Relaxed structures from a DFT study of OH on S's site in free-standing monolayer GaS

They can include metastable forms and reference structures, such as a clean host or a free molecule. Learned potentials proposed many of the starting structures, and made any amorphous part.

A slab (Ga72HOS71, charge +2, net moment 1 μB), relaxed in r2SCAN+rVV10:
145
Lattice="21.4627 0 0 -10.7314 18.5873 0 0 0 21" pbc="T T F"
S 0.001 2.066 7.897
S 3.593 2.063 8.038
S 17.872 2.063 8.039
S -1.793 5.177 8.039
S 1.795 5.178 8.038
S -8.932 17.543 8.038
S 8.934 17.543 8.038
S 7.154 2.07 8.084
S 10.733 2.072 8.091
S 14.311 2.07 8.085
S 5.369 5.165 8.082
S 8.941 5.159 8.117
S 12.524 5.159 8.115
S 16.095 5.165 8.081
S -3.58 8.258 8.086
S 0.001 8.27 8.061
S 3.581 8.258 8.085
S 7.149 8.262 8.12
S 14.314 8.261 8.114
S -5.37 11.356 8.092
S -1.795 11.354 8.108
S 1.797 11.354 8.104
S 5.371 11.357 8.091
S 8.941 11.364 8.119
S 12.523 11.363 8.115
S -7.158 14.456 8.085
S -3.585 14.453 8.109
S 0.001 14.457 8.148
S 3.586 14.453 8.105
S 7.159 14.456 8.085
S 10.732 14.454 8.082
S -5.357 17.551 8.061
S -1.789 17.564 8.108
S 1.791 17.564 8.108
S 5.359 17.55 8.061
S 10.733 8.261 8.152
Ga 0.001 0.034 9.001
Ga -1.758 3.081 9.003
Ga 1.76 3.082 9.001
Ga 5.365 3.102 9.147
Ga 16.1 3.102 9.147
Ga 0.001 6.205 9.111
Ga 3.58 6.193 9.147
Ga 17.884 6.192 9.147
Ga 8.947 15.489 9.147
Ga 12.517 15.49 9.147
Ga -7.147 18.584 9.111
Ga 7.148 18.583 9.111
Ga 7.141 0.009 9.157
Ga 10.733 0.017 9.17
Ga 14.324 0.009 9.157
Ga 8.942 3.086 9.176
Ga 12.524 3.088 9.176
Ga 7.148 6.19 9.174
Ga 10.734 6.178 9.18
Ga 14.317 6.192 9.174
Ga -5.355 9.296 9.176
Ga -1.788 9.277 9.158
Ga 1.789 9.279 9.158
Ga 5.353 9.299 9.176
Ga 8.93 9.302 9.18
Ga 12.538 9.303 9.181
Ga -7.146 12.399 9.176
Ga -3.59 12.383 9.17
Ga 0.002 12.368 9.164
Ga 3.59 12.384 9.171
Ga 7.145 12.4 9.176
Ga 10.734 12.4 9.174
Ga -5.38 15.498 9.157
Ga -1.807 15.501 9.163
Ga 1.811 15.5 9.164
Ga 5.38 15.497 9.158
Ga 0 0.014 11.441
Ga -1.772 3.089 11.444
Ga 1.779 3.093 11.442
Ga 3.575 0.002 11.545
Ga 17.887 0.002 11.546
Ga 0.001 6.195 11.546
Ga 7.132 0.012 11.596
Ga 10.733 0.017 11.61
Ga 14.333 0.011 11.596
Ga 5.344 3.106 11.589
Ga 8.933 3.085 11.615
Ga 12.532 3.087 11.615
Ga 16.121 3.106 11.589
Ga 3.573 6.174 11.589
Ga 7.143 6.188 11.615
Ga 10.734 6.176 11.624
Ga 14.321 6.19 11.615
Ga 17.891 6.172 11.589
Ga -5.35 9.289 11.616
Ga -1.786 9.268 11.597
Ga 1.787 9.27 11.597
Ga 5.349 9.292 11.616
Ga 8.929 9.303 11.625
Ga 12.539 9.304 11.624
Ga -7.149 12.407 11.616
Ga -3.59 12.383 11.61
Ga 0.002 12.365 11.61
Ga 3.591 12.384 11.61
Ga 7.148 12.408 11.616
Ga 10.734 12.406 11.615
Ga -5.386 15.504 11.596
Ga -1.809 15.502 11.61
Ga 1.813 15.502 11.61
Ga 5.386 15.504 11.596
Ga 8.961 15.506 11.589
Ga 12.503 15.506 11.589
O -0.001 2.066 12.129
S 3.481 2.068 12.617
S 17.983 2.067 12.617
S -1.741 5.078 12.616
S 1.743 5.079 12.617
S 0.001 14.457 12.625
S -8.992 17.638 12.616
S 8.994 17.638 12.616
S 7.117 2.068 12.68
S 10.732 2.069 12.697
S 14.347 2.068 12.68
S 5.346 5.152 12.682
S 8.934 5.155 12.681
S 12.532 5.155 12.682
S 16.118 5.152 12.683
S -3.559 8.227 12.68
S 0.001 8.227 12.667
S 3.56 8.228 12.681
S 7.142 8.256 12.678
S 10.733 8.261 12.653
S 14.322 8.256 12.684
S -1.792 11.341 12.663
S 1.795 11.341 12.666
S -5.368 11.357 12.696
S 5.368 11.358 12.698
S 8.942 11.373 12.679
S 12.523 11.372 12.683
S -7.174 14.489 12.68
S -3.594 14.462 12.661
S 3.596 14.461 12.665
S 7.175 14.489 12.68
S 10.732 14.481 12.682
S -5.396 17.573 12.666
S -1.801 17.568 12.662
S 1.802 17.568 12.662
S 5.397 17.572 12.667
H 0.001 2.064 13.103

A slab (Ga72HOS71, charge +1), relaxed in r2SCAN+rVV10:
145
Lattice="21.4627 0 0 -10.7314 18.5873 0 0 0 21" pbc="T T F"
S 0.001 2.066 7.9
S 3.596 2.062 8.045
S 17.868 2.062 8.045
S -1.795 5.181 8.045
S 1.795 5.181 8.047
S -8.93 17.541 8.044
S 8.931 17.541 8.044
S 7.158 2.068 8.1
S 10.732 2.069 8.11
S 14.305 2.068 8.1
S 5.375 5.169 8.089
S 8.946 5.166 8.113
S 12.517 5.166 8.114
S 16.089 5.169 8.09
S -3.58 8.263 8.101
S 0 8.278 8.07
S 3.581 8.264 8.1
S 7.157 8.263 8.114
S 10.732 8.262 8.119
S 14.306 8.263 8.113
S -5.368 11.358 8.111
S -1.79 11.363 8.1
S 1.791 11.363 8.101
S 5.368 11.358 8.111
S 8.943 11.356 8.113
S 12.52 11.356 8.114
S 10.732 14.447 8.089
S -7.154 14.452 8.099
S -3.575 14.454 8.1
S 0 14.457 8.102
S 3.575 14.454 8.1
S 7.154 14.453 8.1
S -5.351 17.547 8.068
S 5.351 17.547 8.069
S -1.784 17.555 8.099
S 1.785 17.555 8.1
Ga 0 0.031 9.002
Ga -1.761 3.083 9.002
Ga 1.763 3.083 9.003
Ga 0 6.215 9.115
Ga -7.138 18.578 9.115
Ga 7.139 18.579 9.115
Ga 10.732 0.001 9.179
Ga 5.371 3.106 9.153
Ga 8.946 3.101 9.184
Ga 12.518 3.101 9.184
Ga 16.093 3.105 9.153
Ga 3.587 6.198 9.154
Ga 7.161 6.2 9.183
Ga 10.731 6.198 9.193
Ga 14.302 6.2 9.183
Ga 17.877 6.197 9.154
Ga -1.787 9.299 9.166
Ga 1.788 9.299 9.166
Ga 5.369 9.295 9.185
Ga 8.945 9.293 9.193
Ga 12.519 9.293 9.193
Ga 16.094 9.295 9.184
Ga -3.577 12.392 9.179
Ga 0 12.394 9.176
Ga 3.578 12.392 9.18
Ga 7.155 12.389 9.184
Ga 10.732 12.385 9.183
Ga 14.308 12.389 9.184
Ga -5.361 15.488 9.164
Ga -1.787 15.489 9.176
Ga 1.787 15.489 9.176
Ga 5.361 15.488 9.165
Ga 8.947 15.482 9.152
Ga 12.517 15.482 9.152
Ga -3.573 18.584 9.164
Ga 3.573 18.585 9.165
Ga 0 0.013 11.44
Ga -1.78 3.093 11.442
Ga 1.778 3.09 11.442
Ga 0 6.204 11.549
Ga -7.147 18.584 11.548
Ga 7.148 18.583 11.548
Ga 7.149 -0.001 11.602
Ga 10.731 0.001 11.616
Ga 14.314 0 11.602
Ga 5.351 3.11 11.593
Ga 8.937 3.1 11.622
Ga 12.526 3.1 11.623
Ga 16.113 3.108 11.594
Ga 3.579 6.178 11.594
Ga 7.156 6.197 11.622
Ga 10.732 6.196 11.631
Ga 14.307 6.197 11.622
Ga 17.885 6.177 11.594
Ga -5.364 9.288 11.623
Ga -1.784 9.29 11.603
Ga 1.785 9.29 11.604
Ga 5.364 9.288 11.623
Ga 8.943 9.294 11.632
Ga 12.52 9.294 11.631
Ga -7.158 12.396 11.622
Ga -3.578 12.391 11.617
Ga 0 12.391 11.614
Ga 3.578 12.392 11.617
Ga 7.159 12.396 11.623
Ga 10.732 12.39 11.622
Ga -5.367 15.495 11.602
Ga -1.789 15.491 11.614
Ga 1.79 15.49 11.614
Ga 5.367 15.495 11.602
Ga 8.96 15.499 11.592
Ga 12.503 15.498 11.592
O 0.003 2.064 12.127
S 3.482 2.067 12.615
S 17.982 2.067 12.616
S -1.741 5.079 12.616
S 1.743 5.08 12.613
S -8.992 17.638 12.613
S 8.993 17.638 12.614
S 7.12 2.065 12.677
S 10.732 2.066 12.694
S 14.343 2.066 12.679
S 5.35 5.155 12.686
S 8.937 5.161 12.701
S 12.526 5.161 12.701
S 16.113 5.154 12.686
S -3.56 8.232 12.678
S 0 8.232 12.671
S 3.56 8.232 12.679
S 7.149 8.258 12.701
S 10.732 8.261 12.706
S 14.314 8.257 12.702
S -1.788 11.35 12.686
S 1.788 11.35 12.686
S -5.366 11.359 12.694
S 5.366 11.359 12.695
S 8.944 11.366 12.701
S 12.519 11.366 12.701
S -7.171 14.487 12.678
S -3.585 14.463 12.685
S 0 14.458 12.689
S 3.586 14.463 12.686
S 7.172 14.487 12.678
S 10.732 14.476 12.685
S -5.39 17.569 12.669
S -1.797 17.56 12.685
S 1.798 17.56 12.685
S 5.391 17.57 12.67
H 0.006 2.059 13.1

A slab (Ga72HOS71, charge +1), relaxed in r2SCAN+rVV10:
145
Lattice="21.4627 0 0 -10.7314 18.5873 0 0 0 21" pbc="T T F"
S 0.001 2.136 8.079
S -8.863 17.507 8.18
S 8.864 17.506 8.179
S 3.593 2.072 8.256
S 7.159 2.072 8.31
S 10.732 2.071 8.324
S 14.305 2.072 8.31
S 17.871 2.071 8.255
S -1.792 5.174 8.269
S 1.793 5.174 8.27
S 5.373 5.171 8.305
S 8.945 5.168 8.327
S 12.519 5.168 8.327
S 16.092 5.17 8.305
S -3.578 8.261 8.317
S 0.001 8.273 8.288
S 3.58 8.261 8.317
S 7.156 8.262 8.329
S 10.732 8.261 8.334
S 14.308 8.263 8.328
S -5.366 11.355 8.324
S -1.789 11.361 8.314
S 1.791 11.361 8.314
S 5.367 11.355 8.324
S 8.943 11.353 8.325
S 12.521 11.353 8.325
S -7.153 14.449 8.319
S 7.154 14.449 8.319
S 10.732 14.444 8.299
S -3.574 14.454 8.308
S 0.001 14.457 8.315
S 3.575 14.454 8.309
S -5.346 17.551 8.286
S -1.782 17.556 8.308
S 1.783 17.555 8.308
S 5.348 17.551 8.286
Ga 0.001 0.007 8.794
Ga 3.611 0.017 9.33
Ga 17.854 0.017 9.329
Ga -1.783 3.094 9.283
Ga 1.784 3.094 9.284
Ga 0.001 6.21 9.347
Ga 7.169 0.005 9.377
Ga 10.732 0.003 9.39
Ga 14.295 0.005 9.377
Ga 5.373 3.109 9.37
Ga 8.946 3.104 9.398
Ga 12.519 3.104 9.398
Ga 16.092 3.108 9.369
Ga -3.577 6.194 9.375
Ga 3.579 6.194 9.376
Ga 7.158 6.198 9.399
Ga 10.732 6.196 9.407
Ga 14.307 6.198 9.398
Ga -5.363 9.29 9.401
Ga -1.784 9.296 9.383
Ga 1.786 9.296 9.383
Ga 5.365 9.29 9.401
Ga 8.943 9.288 9.407
Ga 12.521 9.288 9.407
Ga -3.574 12.391 9.392
Ga 0.001 12.392 9.39
Ga 3.575 12.391 9.393
Ga 7.152 12.378 9.399
Ga 10.732 12.373 9.395
Ga 14.312 12.378 9.399
Ga -5.353 15.489 9.377
Ga -1.786 15.491 9.387
Ga 1.787 15.491 9.387
Ga 5.354 15.489 9.377
Ga 8.948 15.472 9.361
Ga 12.516 15.472 9.361
H 0.001 0.035 10.469
Ga -1.645 3.023 11.723
Ga 1.648 3.024 11.724
Ga 3.6 0.026 11.768
Ga 7.159 0.008 11.814
Ga 10.732 0.004 11.828
Ga 14.305 0.009 11.814
Ga 17.864 0.026 11.767
Ga 5.329 3.109 11.81
Ga 8.933 3.102 11.837
Ga 12.531 3.102 11.837
Ga 16.136 3.108 11.809
Ga -3.552 6.155 11.814
Ga 0.001 6.197 11.782
Ga 3.555 6.156 11.814
Ga 7.149 6.193 11.838
Ga 10.732 6.194 11.846
Ga 14.316 6.193 11.837
Ga -5.356 9.281 11.84
Ga -1.782 9.287 11.821
Ga 1.784 9.287 11.821
Ga 5.358 9.282 11.84
Ga 8.942 9.29 11.846
Ga 12.523 9.29 11.846
Ga -7.157 12.393 11.836
Ga -3.576 12.392 11.83
Ga 0.001 12.39 11.828
Ga 3.577 12.392 11.83
Ga 7.158 12.392 11.837
Ga 10.732 12.385 11.834
Ga -5.362 15.498 11.812
Ga -1.789 15.493 11.826
Ga 1.791 15.493 11.826
Ga 5.363 15.498 11.812
Ga 8.97 15.513 11.801
Ga 12.494 15.513 11.802
Ga 0 0.207 12.152
O 0.001 2.068 12.271
S 3.469 2.07 12.833
S 17.995 2.07 12.832
S -1.73 5.066 12.838
S 1.733 5.067 12.838
S 7.114 2.069 12.889
S 10.732 2.068 12.904
S 14.35 2.069 12.889
S 5.345 5.152 12.901
S 8.936 5.162 12.916
S 12.529 5.162 12.916
S 16.12 5.152 12.9
S -3.555 8.224 12.892
S 0.001 8.237 12.891
S 3.557 8.224 12.893
S 7.148 8.257 12.917
S 10.732 8.262 12.921
S 14.317 8.257 12.916
S -5.365 11.36 12.907
S -1.788 11.352 12.9
S 1.79 11.352 12.901
S 5.366 11.361 12.908
S 8.945 11.368 12.916
S 12.519 11.368 12.915
S -7.178 14.496 12.876
S -3.586 14.465 12.899
S 0.001 14.46 12.899
S 3.588 14.465 12.899
S 7.179 14.497 12.876
S 10.732 14.483 12.891
S -8.939 17.631 12.888
S -5.384 17.573 12.873
S -1.795 17.562 12.899
S 1.797 17.562 12.899
S 5.386 17.573 12.873
S 8.94 17.63 12.888

A slab (Ga72HOS71, net moment 1 μB), relaxed in r2SCAN+rVV10:
145
Lattice="21.4627 0 0 -10.7314 18.5873 0 0 0 21" pbc="T T F"
S 17.828 2.032 7.78
S -0.044 2.091 7.833
S -1.789 5.229 7.779
S 3.564 2.062 7.92
S 7.145 2.063 7.903
S 10.719 2.064 7.894
S 14.285 2.063 7.878
S 1.785 5.144 7.924
S 5.357 5.164 7.915
S 8.931 5.165 7.907
S 12.506 5.167 7.886
S 16.087 5.169 7.865
S 3.575 8.247 7.93
S -3.586 8.282 7.878
S 0.007 8.27 7.897
S 7.147 8.262 7.921
S 10.72 8.268 7.905
S 14.298 8.271 7.886
S -5.37 11.37 7.893
S -1.784 11.363 7.897
S 1.796 11.356 7.912
S 5.369 11.357 7.93
S 8.938 11.364 7.921
S 12.512 11.368 7.907
S -7.157 14.466 7.903
S -3.573 14.456 7.901
S 0.006 14.453 7.905
S 3.583 14.451 7.912
S 7.165 14.465 7.93
S 10.727 14.464 7.915
S 1.787 17.549 7.898
S 5.362 17.544 7.896
S -8.947 17.568 7.919
S -5.359 17.551 7.896
S -1.786 17.552 7.901
S 8.957 17.567 7.924
Ga 19.571 3.158 8.841
Ga 17.875 0.021 8.949
Ga 16.098 3.092 8.925
Ga -3.572 6.198 8.925
Ga -0.024 6.194 8.949
Ga 14.302 6.199 8.949
Ga 10.734 0 8.971
Ga 14.306 0.004 8.964
Ga -0.001 0.069 8.957
Ga 1.728 3.065 8.956
Ga 5.361 3.098 8.981
Ga 8.937 3.096 8.974
Ga 12.511 3.1 8.961
Ga 3.567 6.18 9.002
Ga 7.147 6.195 8.989
Ga 10.726 6.198 8.973
Ga -1.793 9.294 8.964
Ga 1.786 9.293 8.989
Ga 5.361 9.289 9.001
Ga 8.938 9.297 8.991
Ga 12.515 9.297 8.973
Ga 16.09 9.301 8.961
Ga -7.156 12.397 8.974
Ga -3.576 12.389 8.971
Ga 0.003 12.388 8.98
Ga 3.577 12.392 8.994
Ga 7.156 12.398 9.001
Ga 10.728 12.398 8.989
Ga -8.945 15.494 8.981
Ga -5.361 15.488 8.974
Ga -1.783 15.486 8.975
Ga 1.793 15.488 8.98
Ga 5.365 15.492 8.988
Ga 8.952 15.506 9.001
Ga -7.141 18.579 8.979
Ga -3.574 18.584 8.974
Ga 19.65 3.112 11.268
Ga 10.744 0 11.409
Ga 14.318 0.01 11.402
Ga 17.898 0.042 11.389
Ga 0.071 0.068 11.396
Ga 1.766 3.003 11.396
Ga 5.391 3.098 11.417
Ga 8.951 3.095 11.411
Ga 12.522 3.1 11.398
Ga 16.112 3.099 11.364
Ga 3.553 6.15 11.44
Ga -3.57 6.182 11.364
Ga -0.03 6.164 11.389
Ga 7.149 6.195 11.428
Ga 10.73 6.197 11.41
Ga 14.305 6.198 11.386
Ga -1.793 9.28 11.402
Ga 1.781 9.279 11.424
Ga 5.356 9.282 11.439
Ga 8.939 9.296 11.428
Ga 12.518 9.294 11.41
Ga 16.096 9.291 11.398
Ga -7.148 12.386 11.411
Ga -3.571 12.381 11.409
Ga 0.005 12.383 11.417
Ga 3.578 12.391 11.431
Ga 7.16 12.406 11.439
Ga 10.73 12.397 11.427
Ga -8.93 15.468 11.416
Ga -5.351 15.478 11.413
Ga -1.777 15.483 11.413
Ga 1.798 15.489 11.417
Ga 5.374 15.503 11.424
Ga 8.971 15.533 11.44
Ga -7.117 18.565 11.414
Ga -3.561 18.58 11.413
O 0.511 1.77 12.306
S 17.904 2.098 12.445
S -1.808 5.131 12.446
S 16.099 5.162 12.437
S 3.605 2.052 12.474
S 7.169 2.057 12.491
S 10.739 2.066 12.482
S 14.313 2.076 12.463
S 1.732 5.072 12.472
S 5.363 5.151 12.508
S 8.944 5.16 12.488
S 12.523 5.165 12.472
S -0.009 8.23 12.474
S 3.559 8.229 12.502
S -3.584 8.251 12.463
S 7.153 8.257 12.506
S 10.732 8.261 12.49
S 14.308 8.258 12.472
S -1.785 11.345 12.483
S 1.788 11.348 12.499
S -5.362 11.352 12.482
S 5.367 11.358 12.506
S 8.945 11.362 12.507
S 12.523 11.36 12.488
S -7.14 14.448 12.491
S -3.565 14.446 12.485
S 0.009 14.451 12.489
S 3.587 14.462 12.499
S 7.173 14.488 12.502
S 10.741 14.465 12.507
S -8.917 17.537 12.475
S -5.34 17.539 12.497
S -1.773 17.55 12.485
S 1.802 17.558 12.483
S 5.388 17.578 12.474
S 8.993 17.648 12.472
H 0.792 1.608 13.221

A slab (Ga72HOS71, net moment 1 μB), relaxed in r2SCAN+rVV10:
145
Lattice="21.4627 0 0 -10.7314 18.5873 0 0 0 21" pbc="T T F"
S 17.839 2.05 8.158
S -0.034 2.086 8.234
S 3.575 2.056 8.244
S 7.153 2.06 8.229
S 10.723 2.062 8.223
S 14.287 2.065 8.215
S -1.798 5.212 8.158
S 8.928 5.166 8.237
S 12.502 5.169 8.219
S 16.081 5.173 8.211
S -3.587 8.28 8.215
S 0.006 8.257 8.244
S 10.716 8.27 8.237
S 14.295 8.274 8.219
S -5.367 11.369 8.223
S -1.779 11.356 8.235
S 1.799 11.351 8.25
S 12.51 11.371 8.237
S 0.014 14.449 8.239
S -7.15 14.462 8.229
S -3.565 14.451 8.231
S 3.59 14.452 8.249
S -5.352 17.547 8.23
S -1.777 17.548 8.231
S 1.796 17.549 8.235
S -8.935 17.562 8.244
S 5.372 17.552 8.244
S 1.783 5.139 8.265
S 5.354 5.162 8.252
S 3.575 8.244 8.269
S 7.145 8.263 8.255
S 5.37 11.357 8.268
S 8.937 11.367 8.255
S 7.168 14.468 8.269
S 10.727 14.468 8.252
S 8.961 17.572 8.264
Ga 19.589 3.147 9.221
Ga 0.016 0.033 9.32
Ga 10.739 -0.001 9.303
Ga 14.311 0.007 9.305
Ga 17.886 0.022 9.304
Ga 1.768 3.068 9.32
Ga 5.368 3.091 9.311
Ga 8.939 3.096 9.302
Ga 12.507 3.103 9.294
Ga 16.083 3.1 9.275
Ga -3.586 6.207 9.276
Ga -0.019 6.185 9.303
Ga 3.565 6.177 9.342
Ga 7.145 6.195 9.323
Ga 10.72 6.201 9.304
Ga 14.292 6.206 9.287
Ga -1.793 9.289 9.306
Ga 1.787 9.289 9.329
Ga 5.36 9.288 9.339
Ga 8.934 9.299 9.324
Ga 12.51 9.302 9.304
Ga 16.087 9.303 9.294
Ga -7.154 12.396 9.302
Ga -3.572 12.386 9.303
Ga 0.008 12.385 9.316
Ga 3.579 12.391 9.331
Ga 7.157 12.4 9.339
Ga 10.728 12.401 9.323
Ga -8.935 15.491 9.311
Ga -5.354 15.482 9.303
Ga -1.777 15.483 9.307
Ga 1.798 15.486 9.316
Ga 5.37 15.494 9.329
Ga 8.954 15.511 9.342
Ga -7.135 18.577 9.313
Ga -3.565 18.582 9.303
Ga 19.519 3.187 11.646
Ga 10.748 -0.001 11.741
Ga 14.319 0.012 11.744
Ga 17.906 0.048 11.742
Ga 5.399 3.084 11.747
Ga 8.95 3.095 11.739
Ga 12.506 3.104 11.731
Ga 16.062 3.11 11.714
Ga -0.03 6.154 11.742
Ga 10.719 6.202 11.742
Ga 14.286 6.209 11.723
Ga 17.858 6.22 11.714
Ga -1.793 9.279 11.744
Ga 12.509 9.302 11.742
Ga 16.085 9.303 11.731
Ga -7.148 12.387 11.739
Ga -3.567 12.378 11.741
Ga -8.914 15.468 11.747
Ga -5.341 15.47 11.741
Ga -1.77 15.479 11.744
Ga -3.547 18.576 11.741
Ga 0.135 0.022 11.757
Ga 1.839 2.971 11.756
Ga 3.544 6.14 11.783
Ga 7.143 6.193 11.76
Ga 1.782 9.276 11.764
Ga 5.354 9.279 11.777
Ga 8.934 9.299 11.762
Ga 0.009 12.381 11.753
Ga 3.58 12.39 11.769
Ga 7.161 12.409 11.777
Ga 10.728 12.403 11.76
Ga 1.803 15.487 11.753
Ga 5.378 15.504 11.764
Ga 8.975 15.547 11.783
Ga -7.096 18.555 11.753
O 0.59 1.725 12.606
H -0.26 2.216 12.724
S 3.648 2.028 12.836
S 7.18 2.052 12.821
S 10.733 2.065 12.815
S 14.284 2.078 12.811
S 17.835 2.104 12.814
S 1.728 5.053 12.822
S 5.362 5.142 12.837
S -1.847 5.187 12.814
S 8.938 5.159 12.82
S 12.509 5.169 12.807
S 16.074 5.177 12.784
S -0.009 8.228 12.816
S 3.558 8.223 12.841
S -3.6 8.277 12.811
S 7.151 8.256 12.841
S 10.726 8.264 12.822
S 14.298 8.268 12.807
S -1.781 11.345 12.819
S 1.791 11.346 12.837
S -5.364 11.359 12.815
S 5.368 11.358 12.842
S 8.946 11.365 12.841
S 12.522 11.365 12.82
S -7.129 14.441 12.821
S -3.556 14.441 12.817
S 0.014 14.449 12.824
S 3.59 14.461 12.837
S 7.178 14.493 12.841
S 10.748 14.472 12.837
S -8.875 17.513 12.835
S -5.318 17.527 12.826
S -1.763 17.545 12.817
S 1.805 17.556 12.819
S 5.39 17.579 12.816
S 9.008 17.663 12.822

A slab (Ga72HOS71, net moment 1 μB), relaxed in r2SCAN+rVV10:
145
Lattice="21.4627 0 0 -10.7314 18.5873 0 0 0 21" pbc="T T F"
S 0.025 2.051 7.868
S 17.853 2.05 7.956
S 3.601 2.055 8.004
S 7.165 2.062 8.041
S 14.306 2.069 8.049
S -1.791 5.199 7.956
S 1.791 5.161 8.024
S 5.369 5.164 8.045
S -3.582 8.261 8.049
S 0.001 8.269 8.047
S -7.146 14.449 8.041
S -3.566 14.448 8.046
S 10.732 14.453 8.045
S -8.922 17.54 8.004
S -5.343 17.541 8.021
S -1.775 17.549 8.046
S 5.359 17.55 8.047
S 8.946 17.554 8.024
S 10.736 2.066 8.057
S 8.943 5.165 8.058
S 12.518 5.164 8.064
S 16.094 5.165 8.076
S 3.578 8.254 8.061
S 7.154 8.262 8.064
S 10.729 8.262 8.065
S 14.306 8.262 8.064
S -5.364 11.354 8.057
S -1.784 11.354 8.056
S 1.795 11.356 8.055
S 5.37 11.357 8.069
S 8.942 11.359 8.064
S 12.519 11.358 8.058
S 0.009 14.451 8.054
S 3.583 14.453 8.055
S 7.161 14.459 8.061
S 1.795 17.553 8.055
Ga -1.774 3.09 8.943
Ga 0.018 0.035 9.012
Ga 1.767 3.064 9.012
Ga 10.74 -0.001 9.127
Ga 14.31 0.014 9.127
Ga 17.885 0.019 9.083
Ga 5.373 3.094 9.103
Ga 8.948 3.096 9.126
Ga 12.53 3.095 9.135
Ga 16.127 3.096 9.137
Ga -3.561 6.171 9.137
Ga -0.018 6.187 9.083
Ga 3.573 6.182 9.119
Ga 7.154 6.194 9.13
Ga 10.731 6.195 9.137
Ga 14.304 6.198 9.142
Ga -5.359 9.287 9.135
Ga -1.8 9.285 9.127
Ga 1.787 9.292 9.128
Ga 5.363 9.289 9.139
Ga 8.942 9.294 9.139
Ga 12.52 9.294 9.137
Ga -7.15 12.388 9.126
Ga -3.572 12.384 9.127
Ga 0.004 12.386 9.129
Ga 3.577 12.392 9.135
Ga 7.157 12.396 9.139
Ga 10.733 12.392 9.13
Ga -8.936 15.485 9.103
Ga -5.354 15.482 9.11
Ga -1.78 15.484 9.122
Ga 1.795 15.489 9.129
Ga 5.366 15.492 9.128
Ga 8.953 15.5 9.12
Ga -7.133 18.575 9.078
Ga -3.565 18.581 9.11
Ga 19.068 3.448 11.215
Ga 0.059 0.061 11.445
Ga 1.766 3.017 11.444
Ga 17.898 0.04 11.521
Ga 5.367 3.094 11.541
Ga -0.029 6.165 11.521
Ga -8.939 15.49 11.541
Ga -5.356 15.484 11.548
Ga -7.128 18.572 11.515
Ga -3.567 18.581 11.548
Ga 10.739 -0.001 11.565
Ga 14.314 0.016 11.567
Ga 8.939 3.095 11.562
Ga 12.519 3.095 11.574
Ga 16.097 3.104 11.572
Ga 3.554 6.15 11.558
Ga 7.146 6.192 11.568
Ga 10.725 6.196 11.574
Ga 14.294 6.204 11.578
Ga 17.88 6.192 11.572
Ga -5.364 9.296 11.574
Ga -1.8 9.281 11.567
Ga 1.781 9.282 11.563
Ga 5.356 9.281 11.577
Ga 8.938 9.296 11.577
Ga 12.516 9.299 11.574
Ga -7.154 12.396 11.563
Ga -3.572 12.385 11.565
Ga 0.004 12.385 11.566
Ga 3.577 12.391 11.572
Ga 7.161 12.406 11.577
Ga 10.73 12.4 11.568
Ga -1.78 15.485 11.56
Ga 1.797 15.489 11.566
Ga 5.372 15.502 11.563
Ga 8.971 15.533 11.558
O 0.316 1.883 12.165
S 3.554 2.052 12.58
S 7.142 2.058 12.625
S 10.721 2.063 12.64
S 17.904 2.059 12.648
S 1.734 5.052 12.576
S 5.352 5.145 12.634
S -1.774 5.151 12.648
S 8.931 5.159 12.642
S 12.507 5.163 12.65
S 16.081 5.172 12.646
S -0.001 8.228 12.617
S 3.558 8.221 12.634
S 7.148 8.255 12.649
S 10.726 8.264 12.648
S 14.302 8.272 12.65
S 1.791 11.347 12.643
S -5.369 11.369 12.64
S -1.783 11.352 12.638
S 5.368 11.358 12.644
S 8.945 11.367 12.649
S 12.518 11.371 12.642
S -7.154 14.471 12.625
S -3.573 14.456 12.632
S 0.007 14.453 12.637
S 3.589 14.46 12.643
S 7.18 14.493 12.634
S 10.74 14.477 12.634
S -8.943 17.582 12.58
S -5.36 17.551 12.618
S -1.786 17.552 12.632
S 1.797 17.553 12.638
S 5.394 17.573 12.617
S 9.012 17.658 12.576
S 14.287 2.062 12.664
S -3.585 8.281 12.664
H 0.272 1.909 13.132
